Relaxed structures from a DFT study of S at the coincidence interface of Ru(0001) with Ti-terminated TiN(111)

They can include metastable forms and reference structures, such as a clean host or a free molecule. Learned potentials proposed many of the starting structures, and made any amorphous part.

A periodic cell (N39Ru95STi52), relaxed in r2SCAN with the first 42 atoms held:
187
Lattice="10.8172 0 0 -5.4086 9.368 0 5.4086 -3.1227 22.3658" pbc="T T T"
N 11.245 -1.65 18.346
N 12.058 1.209 18.323
N 4.123 1.935 18.346
N 9.988 3.342 18.346
N 8.332 -2.351 18.398
N 14.12 -0.964 18.357
N 6.186 -0.238 18.398
N 9.146 0.509 18.357
N 7.038 2.648 18.37
N 2.091 4.081 18.357
N 4.997 4.837 18.37
N 7.913 5.509 18.37
N 0.021 6.216 18.398
Ti 4.906 -1.505 19.528
Ti 7.875 -0.608 19.528
Ti 10.822 0.037 19.503
Ti 2.873 0.724 19.503
Ti 5.772 1.468 19.542
Ti 11.661 2.865 19.503
Ti 6.649 4.332 19.535
Ti 9.567 5.004 19.542
Ti 1.758 5.74 19.528
Ti 4.608 6.523 19.542
Ti 12.869 -2.195 19.551
Ti 8.705 2.208 19.551
Ti 3.782 3.613 19.551
Ru 5.323 3.512 21.736
Ru 8.022 3.593 21.736
Ru 6.603 5.89 21.736
Ru 10.685 -1.152 21.754
Ru 13.416 -1.059 21.762
Ru 3.972 1.2 21.754
Ru 6.758 1.179 21.762
Ru 9.415 1.167 21.762
Ru 12.058 1.209 21.77
Ru 2.526 3.518 21.762
Ru 10.7 3.578 21.754
Ru 3.865 5.813 21.762
Ru 9.325 6.002 21.762
Ru 8.022 -1.197 21.864
Ru 5.342 -1.083 21.864
Ru 1.175 5.907 21.864
Ru 5.277 0.407 1.533
Ru 7.975 0.438 1.529
Ru 6.637 2.767 1.52
Ru -0.084 5.108 1.533
Ru 2.612 5.129 1.528
Ru 5.297 5.124 1.52
Ru 8.008 5.106 1.521
Ru -1.462 7.429 1.528
Ru 1.239 7.455 1.516
Ru 3.933 7.483 1.534
Ru 2.589 0.4 1.587
Ru 10.681 0.445 1.587
Ru 1.265 2.784 1.587
Ru 3.95 2.762 1.55
Ru 9.356 2.782 1.551
Ru 6.635 7.454 1.551
Ru 6.643 -0.354 3.641
Ru 5.298 1.981 3.642
Ru 7.993 1.998 3.645
Ru -1.462 4.342 3.642
Ru 3.951 4.331 3.645
Ru 6.645 4.332 3.641
Ru -2.825 6.667 3.644
Ru -0.113 6.673 3.642
Ru 2.588 6.677 3.64
Ru 5.282 6.674 3.642
Ru 1.228 -0.36 3.677
Ru 3.948 -0.373 3.663
Ru 9.329 -0.347 3.663
Ru -0.118 2.002 3.677
Ru 2.6 1.986 3.678
Ru 1.251 4.348 3.663
Ru 2.594 0.417 5.8
Ru 5.305 0.424 5.813
Ru 7.998 0.449 5.809
Ru 10.684 0.429 5.8
Ru 1.241 2.785 5.798
Ru 3.964 2.764 5.809
Ru 6.645 2.779 5.82
Ru 9.341 2.798 5.809
Ru -0.119 5.129 5.813
Ru 2.601 5.1 5.807
Ru 5.295 5.109 5.821
Ru 7.989 5.114 5.819
Ru 3.926 7.448 5.812
Ru 6.623 7.438 5.81
Ru -1.489 7.451 5.808
Ru 1.234 7.457 5.803
Ru 3.942 -0.367 7.93
Ru 6.673 -0.361 7.894
Ru 9.327 -0.351 7.931
Ru 12.026 -0.366 7.882
Ru 2.607 1.978 7.88
Ru 5.321 1.955 7.933
Ru 8.013 2.035 7.929
Ru 10.696 2.016 7.879
Ru 1.243 4.346 7.927
Ru 3.964 4.295 7.928
Ru 9.362 4.38 7.934
Ru 2.561 6.649 7.89
Ru -0.128 6.71 7.892
Ru 5.24 6.666 7.934
Ru 7.946 6.672 7.931
Ru 6.642 4.333 7.96
Ru 2.537 0.403 9.959
Ru 10.685 0.482 9.959
Ru 1.274 2.751 9.953
Ru 5.385 0.196 10.127
Ru 8.111 0.595 10.092
Ru 3.985 2.622 10.075
Ru 6.677 2.771 10.094
Ru 9.448 2.888 10.075
Ru 2.663 4.92 10.094
Ru 5.267 5.081 10.093
Ru 7.975 5.15 10.093
Ru 0.038 5.326 10.13
Ru -1.678 7.484 10.096
Ru 3.667 7.484 10.132
Ru 6.489 7.486 10.076
S 1.229 7.46 10.323
Ti 5.015 -1.453 12.327
Ti 7.874 -0.728 12.331
Ti 10.825 -0.089 12.306
Ti 2.992 0.78 12.305
Ti 5.846 1.48 12.272
Ti 8.703 2.153 12.304
Ti 0.745 2.932 12.306
Ti 3.746 3.645 12.304
Ti 6.654 4.332 12.294
Ti 9.527 5.057 12.272
Ti 1.664 5.805 12.327
Ti 4.59 6.457 12.272
Ti 7.512 7.196 12.305
N 12.516 -0.468 13.434
N 10.385 1.653 13.432
N 2.47 2.438 13.432
N 9.555 -1.206 13.472
N 4.59 0.244 13.474
N 7.466 0.954 13.49
N 5.397 3.148 13.467
N 8.304 3.834 13.467
N 0.405 4.587 13.473
N 3.322 5.317 13.489
N 6.256 6.009 13.466
N -1.646 6.723 13.489
N 1.244 7.454 13.508
Ti 12.062 1.209 14.633
Ti 11.237 -1.673 14.673
Ti 3.323 -0.958 14.672
Ti 6.223 -0.235 14.687
Ti 9.146 0.492 14.673
Ti 4.15 1.936 14.674
Ti 7.052 2.642 14.681
Ti 9.977 3.361 14.672
Ti 2.079 4.093 14.671
Ti 4.989 4.829 14.682
Ti 7.913 5.523 14.681
Ti 0.004 6.241 14.686
Ti 2.913 6.986 14.688
N 12.9 -2.158 15.913
N 4.987 -1.439 15.934
N 7.895 -0.711 15.934
N 10.815 0.007 15.898
N 2.906 0.73 15.898
N 5.809 1.451 15.921
N 8.724 2.164 15.912
N 11.642 2.888 15.897
N 3.737 3.619 15.912
N 6.651 4.331 15.918
N 9.567 5.042 15.921
N 1.664 5.776 15.934
N 4.578 6.501 15.922
Ti 6.65 -1.914 17.199
Ti 9.563 -1.188 17.167
Ti 12.484 -0.47 17.151
Ti 4.565 0.246 17.167
Ti 7.471 0.97 17.162
Ti 10.392 1.679 17.151
Ti 2.482 2.418 17.151
Ti 5.386 3.138 17.155
Ti 8.317 3.832 17.154
Ti 0.413 4.568 17.167
Ti 3.329 5.301 17.163
Ti 6.249 6.024 17.155
Ti 9.151 6.722 17.163

A periodic cell (N39Ru95STi52), relaxed in r2SCAN with the first 42 atoms held:
187
Lattice="10.8172 0 0 -5.4086 9.368 0 5.4086 -3.1227 22.3658" pbc="T T T"
N 11.245 -1.65 18.346
N 12.058 1.209 18.323
N 4.123 1.935 18.346
N 9.988 3.342 18.346
N 8.332 -2.351 18.398
N 14.12 -0.964 18.357
N 6.186 -0.238 18.398
N 9.146 0.509 18.357
N 7.038 2.648 18.37
N 2.091 4.081 18.357
N 4.997 4.837 18.37
N 7.913 5.509 18.37
N 0.021 6.216 18.398
Ti 4.906 -1.505 19.528
Ti 7.875 -0.608 19.528
Ti 10.822 0.037 19.503
Ti 2.873 0.724 19.503
Ti 5.772 1.468 19.542
Ti 11.661 2.865 19.503
Ti 6.649 4.332 19.535
Ti 9.567 5.004 19.542
Ti 1.758 5.74 19.528
Ti 4.608 6.523 19.542
Ti 12.869 -2.195 19.551
Ti 8.705 2.208 19.551
Ti 3.782 3.613 19.551
Ru 5.323 3.512 21.736
Ru 8.022 3.593 21.736
Ru 6.603 5.89 21.736
Ru 10.685 -1.152 21.754
Ru 13.416 -1.059 21.762
Ru 3.972 1.2 21.754
Ru 6.758 1.179 21.762
Ru 9.415 1.167 21.762
Ru 12.058 1.209 21.77
Ru 2.526 3.518 21.762
Ru 10.7 3.578 21.754
Ru 3.865 5.813 21.762
Ru 9.325 6.002 21.762
Ru 8.022 -1.197 21.864
Ru 5.342 -1.083 21.864
Ru 1.175 5.907 21.864
Ru 5.278 0.414 1.533
Ru 7.976 0.445 1.53
Ru 3.95 2.769 1.549
Ru 6.641 2.774 1.52
Ru -0.082 5.115 1.534
Ru 2.611 5.141 1.533
Ru 5.297 5.131 1.519
Ru 8.012 5.112 1.521
Ru -1.455 7.439 1.534
Ru 1.24 7.461 1.507
Ru 3.934 7.492 1.53
Ru 6.638 7.461 1.55
Ru 2.589 0.409 1.589
Ru 10.685 0.454 1.587
Ru 1.268 2.791 1.587
Ru 9.358 2.79 1.55
Ru 6.646 -0.344 3.647
Ru 5.306 1.996 3.642
Ru 7.994 2.008 3.648
Ru 6.648 4.344 3.644
Ru -1.46 4.354 3.647
Ru 3.95 4.35 3.642
Ru -2.805 6.676 3.636
Ru -0.103 6.69 3.646
Ru 2.594 6.7 3.646
Ru 5.277 6.684 3.637
Ru 3.951 -0.358 3.653
Ru 1.228 -0.345 3.677
Ru 9.329 -0.334 3.653
Ru -0.115 2.026 3.667
Ru 2.602 2.001 3.675
Ru 1.255 4.363 3.657
Ru 2.599 0.448 5.802
Ru 5.304 0.454 5.811
Ru 7.999 0.457 5.83
Ru 10.664 0.479 5.78
Ru 1.244 2.81 5.801
Ru 3.968 2.79 5.801
Ru 6.656 2.803 5.82
Ru 9.349 2.812 5.815
Ru -0.116 5.146 5.813
Ru 2.603 5.141 5.815
Ru 5.293 5.13 5.819
Ru 7.996 5.141 5.818
Ru 6.64 7.413 5.759
Ru -1.465 7.476 5.824
Ru 1.241 7.477 5.819
Ru 3.934 7.48 5.831
S 11.885 -0.501 7.534
Ru 3.982 -0.339 7.923
Ru 6.642 -0.321 7.937
Ru 5.322 2.017 7.932
Ru 8.017 2.043 7.939
Ru 2.617 2.064 7.884
Ru 10.696 2.094 7.928
Ru 3.945 4.328 7.922
Ru 1.246 4.382 7.914
Ru 9.342 4.395 7.933
Ru -0.127 6.717 7.942
Ru 9.354 -0.308 7.967
Ru 6.642 4.364 7.964
Ru 2.591 6.702 7.95
Ru 5.27 6.669 7.969
Ru 7.996 6.702 7.95
Ru 2.383 0.372 9.829
Ru 1.312 2.817 9.981
Ru 5.285 0.405 10.066
Ru 7.953 0.471 10.069
Ru 10.643 0.592 10.107
Ru 3.956 2.696 10.066
Ru 6.689 2.812 10.102
Ru 9.396 2.914 10.076
Ru 2.587 5.134 10.078
Ru 5.254 5.07 10.1
Ru -0.062 5.194 10.084
Ru 7.958 5.187 10.1
Ru -1.515 7.527 10.107
Ru 1.233 7.493 10.072
Ru 3.864 7.53 10.091
Ru 6.53 7.544 10.162
Ti 2.991 0.77 12.189
Ti 5.013 -1.45 12.326
Ti 7.893 -0.756 12.338
Ti 10.832 -0.113 12.331
Ti 5.844 1.474 12.282
Ti 8.707 2.114 12.287
Ti 0.73 2.895 12.316
Ti 3.726 3.644 12.293
Ti 6.653 4.308 12.305
Ti 9.518 5.038 12.29
Ti 1.632 5.784 12.332
Ti 4.592 6.44 12.289
Ti 7.499 7.168 12.293
N 12.53 -0.48 13.433
N 2.467 2.414 13.421
N 9.558 -1.23 13.491
N 4.579 0.247 13.456
N 7.466 0.934 13.49
N 10.38 1.633 13.458
N 5.383 3.139 13.462
N 8.304 3.808 13.465
N 0.388 4.565 13.478
N 3.307 5.306 13.49
N 6.252 5.996 13.47
N -1.64 6.712 13.492
N 1.244 7.443 13.513
Ti 12.072 1.194 14.63
Ti 11.233 -1.691 14.684
Ti 3.33 -0.959 14.652
Ti 6.225 -0.246 14.68
Ti 9.143 0.474 14.674
Ti 4.143 1.926 14.653
Ti 7.051 2.627 14.676
Ti 9.969 3.354 14.678
Ti 2.069 4.085 14.665
Ti 4.981 4.816 14.681
Ti 7.912 5.513 14.681
Ti 0.005 6.234 14.686
Ti 2.906 6.972 14.687
N 12.903 -2.165 15.911
N 4.985 -1.443 15.933
N 7.891 -0.718 15.937
N 10.817 -0.001 15.902
N 2.906 0.723 15.891
N 5.803 1.445 15.919
N 8.72 2.155 15.913
N 11.641 2.878 15.896
N 3.734 3.609 15.909
N 6.649 4.323 15.918
N 9.564 5.034 15.924
N 1.66 5.765 15.938
N 4.577 6.491 15.927
Ti 12.485 -0.474 17.149
Ti 6.648 -1.916 17.199
Ti 9.563 -1.192 17.169
Ti 4.563 0.245 17.163
Ti 7.469 0.967 17.164
Ti 10.393 1.674 17.151
Ti 2.483 2.414 17.15
Ti 5.385 3.135 17.156
Ti 8.314 3.828 17.158
Ti 0.413 4.563 17.17
Ti 3.328 5.298 17.162
Ti 6.25 6.018 17.159
Ti 9.15 6.719 17.159

A periodic cell (N39Ru96STi52), relaxed in r2SCAN with the first 42 atoms held:
188
Lattice="10.8172 0 0 -5.4086 9.368 0 5.4086 -3.1227 22.3658" pbc="T T T"
N 11.245 -1.65 18.346
N 12.058 1.209 18.323
N 4.123 1.935 18.346
N 9.988 3.342 18.346
N 8.332 -2.351 18.398
N 14.12 -0.964 18.357
N 6.186 -0.238 18.398
N 9.146 0.509 18.357
N 7.038 2.648 18.37
N 2.091 4.081 18.357
N 4.997 4.837 18.37
N 7.913 5.509 18.37
N 0.021 6.216 18.398
Ti 4.906 -1.505 19.528
Ti 7.875 -0.608 19.528
Ti 10.822 0.037 19.503
Ti 2.873 0.724 19.503
Ti 5.772 1.468 19.542
Ti 11.661 2.865 19.503
Ti 6.649 4.332 19.535
Ti 9.567 5.004 19.542
Ti 1.758 5.74 19.528
Ti 4.608 6.523 19.542
Ti 12.869 -2.195 19.551
Ti 8.705 2.208 19.551
Ti 3.782 3.613 19.551
Ru 5.323 3.512 21.736
Ru 8.022 3.593 21.736
Ru 6.603 5.89 21.736
Ru 10.685 -1.152 21.754
Ru 13.416 -1.059 21.762
Ru 3.972 1.2 21.754
Ru 6.758 1.179 21.762
Ru 9.415 1.167 21.762
Ru 12.058 1.209 21.77
Ru 2.526 3.518 21.762
Ru 10.7 3.578 21.754
Ru 3.865 5.813 21.762
Ru 9.325 6.002 21.762
Ru 8.022 -1.197 21.864
Ru 5.342 -1.083 21.864
Ru 1.175 5.907 21.864
Ru 5.266 0.409 1.528
Ru 7.965 0.44 1.524
Ru 3.943 2.765 1.539
Ru 6.629 2.768 1.512
Ru 9.347 2.784 1.542
Ru -0.093 5.11 1.521
Ru 2.603 5.135 1.521
Ru 5.288 5.127 1.511
Ru 8 5.107 1.512
Ru -1.47 7.428 1.521
Ru 1.23 7.457 1.501
Ru 3.925 7.485 1.524
Ru 6.626 7.454 1.54
Ru 2.578 0.401 1.575
Ru 10.671 0.448 1.575
Ru 1.256 2.785 1.573
Ru 3.93 -0.366 3.64
Ru 6.623 -0.354 3.62
Ru 9.311 -0.341 3.641
Ru 2.585 1.991 3.649
Ru 5.279 1.984 3.631
Ru 7.978 1.996 3.629
Ru -1.475 4.345 3.631
Ru 3.929 4.34 3.629
Ru 6.628 4.337 3.624
Ru 1.234 4.354 3.635
Ru -2.838 6.666 3.627
Ru -0.121 6.673 3.633
Ru 2.567 6.683 3.632
Ru 5.266 6.676 3.629
Ru 1.208 -0.356 3.655
Ru -0.136 2.005 3.653
Ru 2.556 0.426 5.768
Ru 5.264 0.433 5.798
Ru 7.961 0.448 5.801
Ru 10.662 0.44 5.776
Ru 1.217 2.787 5.77
Ru 3.926 2.78 5.785
Ru 6.626 2.787 5.765
Ru 9.315 2.796 5.79
Ru -0.144 5.124 5.8
Ru 2.571 5.122 5.797
Ru 5.272 5.114 5.794
Ru 7.96 5.118 5.792
Ru -1.505 7.442 5.762
Ru 6.604 7.437 5.784
Ru 1.208 7.463 5.804
Ru 3.912 7.455 5.775
Ru 11.99 -0.366 7.843
Ru 3.853 -0.384 7.861
Ru 6.61 -0.336 7.91
Ru 9.321 -0.346 7.88
Ru 2.565 1.981 7.851
Ru 5.277 2.026 7.873
Ru 7.977 2.04 7.909
Ru 10.674 2.028 7.857
Ru 1.217 4.342 7.884
Ru 3.914 4.327 7.897
Ru 6.612 4.333 7.935
Ru 9.308 4.361 7.909
Ru -0.175 6.679 7.912
Ru 2.567 6.666 7.912
Ru 5.243 6.659 7.907
Ru 7.934 6.678 7.903
Ru 10.692 0.499 9.948
Ru 4.93 0.564 9.904
Ru 1.244 2.779 9.924
Ru 2.436 0.369 9.972
Ru 8.207 0.579 9.981
Ru 3.891 2.766 10.041
Ru 1.194 7.238 9.991
Ru 3.877 7.499 10.05
Ru 6.626 2.774 10.084
Ru 9.395 2.862 10.069
Ru -0.101 5.116 10.059
Ru 2.568 5.088 10.074
Ru 5.231 5.076 10.085
Ru 7.938 5.152 10.08
Ru -1.557 7.452 10.052
Ru 6.506 7.486 10.06
S 6.515 -0.241 10.957
Ti 10.857 -0.095 12.308
Ti 2.996 0.794 12.309
Ti 8.722 2.146 12.323
Ti 0.744 2.923 12.296
Ti 3.751 3.668 12.314
Ti 6.668 4.333 12.294
Ti 9.527 5.047 12.289
Ti 1.652 5.774 12.348
Ti 4.615 6.452 12.285
Ti 7.539 7.198 12.284
Ti 5.004 -1.457 12.387
Ti 5.836 1.52 12.402
Ti 7.99 -0.789 12.522
N 12.535 -0.472 13.445
N 10.401 1.649 13.444
N 2.474 2.442 13.436
N 9.648 -1.232 13.537
N 4.603 0.246 13.503
N 7.49 0.951 13.547
N 5.403 3.172 13.493
N 8.313 3.829 13.475
N 0.4 4.574 13.485
N 3.329 5.315 13.505
N 6.278 6.011 13.469
N -1.64 6.716 13.505
N 1.26 7.44 13.551
Ti 12.073 1.211 14.638
Ti 11.258 -1.681 14.689
Ti 3.334 -0.95 14.68
Ti 6.238 -0.24 14.745
Ti 9.18 0.496 14.709
Ti 4.148 1.941 14.689
Ti 7.071 2.653 14.712
Ti 9.989 3.362 14.677
Ti 2.08 4.085 14.675
Ti 5.002 4.817 14.686
Ti 7.929 5.523 14.681
Ti 0.016 6.233 14.704
Ti 2.936 6.956 14.727
N 12.916 -2.163 15.923
N 10.833 0.005 15.913
N 2.911 0.731 15.906
N 5.812 1.456 15.939
N 8.734 2.165 15.924
N 11.648 2.885 15.904
N 3.741 3.622 15.92
N 6.659 4.335 15.928
N 9.573 5.038 15.93
N 1.667 5.767 15.947
N 4.598 6.495 15.941
N 4.99 -1.444 15.95
N 7.909 -0.716 15.959
Ti 6.654 -1.917 17.213
Ti 9.567 -1.187 17.18
Ti 12.489 -0.471 17.157
Ti 4.565 0.246 17.177
Ti 7.476 0.97 17.18
Ti 10.397 1.681 17.157
Ti 2.485 2.416 17.155
Ti 5.389 3.135 17.164
Ti 8.319 3.833 17.162
Ti 0.417 4.565 17.174
Ti 3.333 5.299 17.17
Ti 6.255 6.02 17.164
Ti 9.156 6.721 17.168

A periodic cell (N39Ru95STi52), relaxed in r2SCAN with the first 42 atoms held:
187
Lattice="10.8172 0 0 -5.4086 9.368 0 5.4086 -3.1227 22.3658" pbc="T T T"
N 11.245 -1.65 18.346
N 12.058 1.209 18.323
N 4.123 1.935 18.346
N 9.988 3.342 18.346
N 8.332 -2.351 18.398
N 14.12 -0.964 18.357
N 6.186 -0.238 18.398
N 9.146 0.509 18.357
N 7.038 2.648 18.37
N 2.091 4.081 18.357
N 4.997 4.837 18.37
N 7.913 5.509 18.37
N 0.021 6.216 18.398
Ti 4.906 -1.505 19.528
Ti 7.875 -0.608 19.528
Ti 10.822 0.037 19.503
Ti 2.873 0.724 19.503
Ti 5.772 1.468 19.542
Ti 11.661 2.865 19.503
Ti 6.649 4.332 19.535
Ti 9.567 5.004 19.542
Ti 1.758 5.74 19.528
Ti 4.608 6.523 19.542
Ti 12.869 -2.195 19.551
Ti 8.705 2.208 19.551
Ti 3.782 3.613 19.551
Ru 5.323 3.512 21.736
Ru 8.022 3.593 21.736
Ru 6.603 5.89 21.736
Ru 10.685 -1.152 21.754
Ru 13.416 -1.059 21.762
Ru 3.972 1.2 21.754
Ru 6.758 1.179 21.762
Ru 9.415 1.167 21.762
Ru 12.058 1.209 21.77
Ru 2.526 3.518 21.762
Ru 10.7 3.578 21.754
Ru 3.865 5.813 21.762
Ru 9.325 6.002 21.762
Ru 8.022 -1.197 21.864
Ru 5.342 -1.083 21.864
Ru 1.175 5.907 21.864
Ru 5.28 0.388 1.536
Ru 7.977 0.418 1.536
Ru 6.641 2.747 1.522
Ru -0.081 5.088 1.535
Ru 2.613 5.112 1.534
Ru 5.3 5.107 1.523
Ru 8.012 5.087 1.525
Ru -1.456 7.409 1.53
Ru 1.241 7.438 1.506
Ru 3.937 7.462 1.536
Ru 2.593 0.384 1.588
Ru 10.685 0.427 1.593
Ru 3.954 2.744 1.552
Ru 1.268 2.763 1.59
Ru 9.36 2.764 1.553
Ru 6.64 7.437 1.552
Ru 6.646 -0.39 3.649
Ru 7.999 1.962 3.65
Ru -1.457 4.305 3.649
Ru 6.65 4.296 3.65
Ru -2.813 6.63 3.645
Ru -0.101 6.636 3.644
Ru 2.592 6.645 3.647
Ru 5.289 6.637 3.646
Ru 1.236 -0.395 3.672
Ru 3.956 -0.406 3.653
Ru 9.333 -0.383 3.653
Ru 5.305 1.949 3.653
Ru -0.112 1.97 3.68
Ru 2.607 1.954 3.673
Ru 1.256 4.31 3.66
Ru 3.955 4.3 3.653
Ru 2.609 0.376 5.788
Ru 5.309 0.376 5.819
Ru 7.998 0.397 5.814
Ru 10.698 0.382 5.796
Ru 1.249 2.715 5.812
Ru 3.963 2.712 5.825
Ru 6.662 2.726 5.829
Ru 9.355 2.729 5.824
Ru -0.107 5.066 5.821
Ru 2.603 5.055 5.822
Ru 5.301 5.058 5.823
Ru 8.002 5.059 5.82
Ru -1.46 7.393 5.811
Ru 1.24 7.405 5.814
Ru 3.941 7.395 5.805
Ru 6.64 7.382 5.798
Ru 3.956 -0.427 7.904
Ru 6.673 -0.406 7.937
Ru 9.325 -0.43 7.915
Ru 12.075 -0.445 7.874
Ru 2.618 1.901 7.917
Ru 5.33 1.922 7.94
Ru 1.249 4.25 7.921
Ru 3.958 4.242 7.936
Ru 9.358 4.288 7.929
Ru -0.112 6.615 7.935
Ru 2.588 6.593 7.925
Ru 5.274 6.589 7.935
Ru 7.98 6.612 7.919
Ru 10.716 1.935 7.974
Ru 8.03 1.952 7.957
Ru 6.655 4.271 7.96
S 10.705 0.214 9.657
Ru 2.627 0.293 10.009
Ru 1.235 7.392 10.05
Ru 5.312 0.293 10.062
Ru 7.995 0.399 10.126
Ru 3.981 2.606 10.084
Ru 1.344 2.707 10.053
Ru 6.713 2.717 10.109
Ru 9.409 2.829 10.125
Ru 2.595 4.995 10.056
Ru 5.274 5.019 10.092
Ru -0.036 5.075 10.066
Ru 7.985 5.085 10.087
Ru 3.85 7.346 10.093
Ru -1.474 7.378 10.053
Ru 6.568 7.369 10.073
Ti 10.805 0.027 12.055
Ti 5.007 -1.394 12.328
Ti 7.899 -0.72 12.329
Ti 2.951 0.845 12.319
Ti 5.831 1.506 12.291
Ti 8.659 2.185 12.328
Ti 0.723 2.982 12.339
Ti 3.729 3.676 12.298
Ti 6.64 4.364 12.304
Ti 9.515 5.084 12.287
Ti 1.65 5.831 12.319
Ti 4.604 6.492 12.292
Ti 7.527 7.259 12.29
N 9.59 -1.159 13.433
N 12.477 -0.418 13.41
N 10.368 1.687 13.421
N 4.574 0.286 13.477
N 7.453 0.967 13.499
N 2.453 2.483 13.456
N 5.383 3.175 13.469
N 8.294 3.865 13.478
N 0.387 4.629 13.492
N 3.315 5.349 13.481
N 6.266 6.05 13.458
N -1.647 6.761 13.486
N 1.236 7.478 13.506
Ti 11.233 -1.627 14.63
Ti 9.155 0.508 14.644
Ti 12.037 1.228 14.621
Ti 3.331 -0.928 14.667
Ti 6.222 -0.215 14.684
Ti 4.144 1.96 14.678
Ti 7.04 2.664 14.69
Ti 9.961 3.402 14.686
Ti 2.071 4.126 14.675
Ti 4.982 4.855 14.682
Ti 7.907 5.557 14.674
Ti -0.004 6.273 14.677
Ti 2.901 7.001 14.686
N 12.892 -2.135 15.903
N 4.979 -1.419 15.934
N 7.897 -0.695 15.928
N 10.81 0.025 15.886
N 2.895 0.747 15.895
N 5.803 1.465 15.926
N 8.72 2.175 15.909
N 11.635 2.904 15.899
N 3.733 3.64 15.914
N 6.648 4.35 15.919
N 9.561 5.061 15.927
N 1.662 5.797 15.935
N 4.58 6.523 15.914
Ti 12.481 -0.462 17.142
Ti 10.389 1.686 17.147
Ti 6.648 -1.906 17.197
Ti 9.565 -1.18 17.156
Ti 4.561 0.255 17.169
Ti 7.472 0.976 17.161
Ti 2.479 2.424 17.153
Ti 5.383 3.147 17.158
Ti 8.312 3.84 17.158
Ti 0.414 4.576 17.169
Ti 3.33 5.311 17.166
Ti 6.247 6.033 17.154
Ti 9.148 6.728 17.162
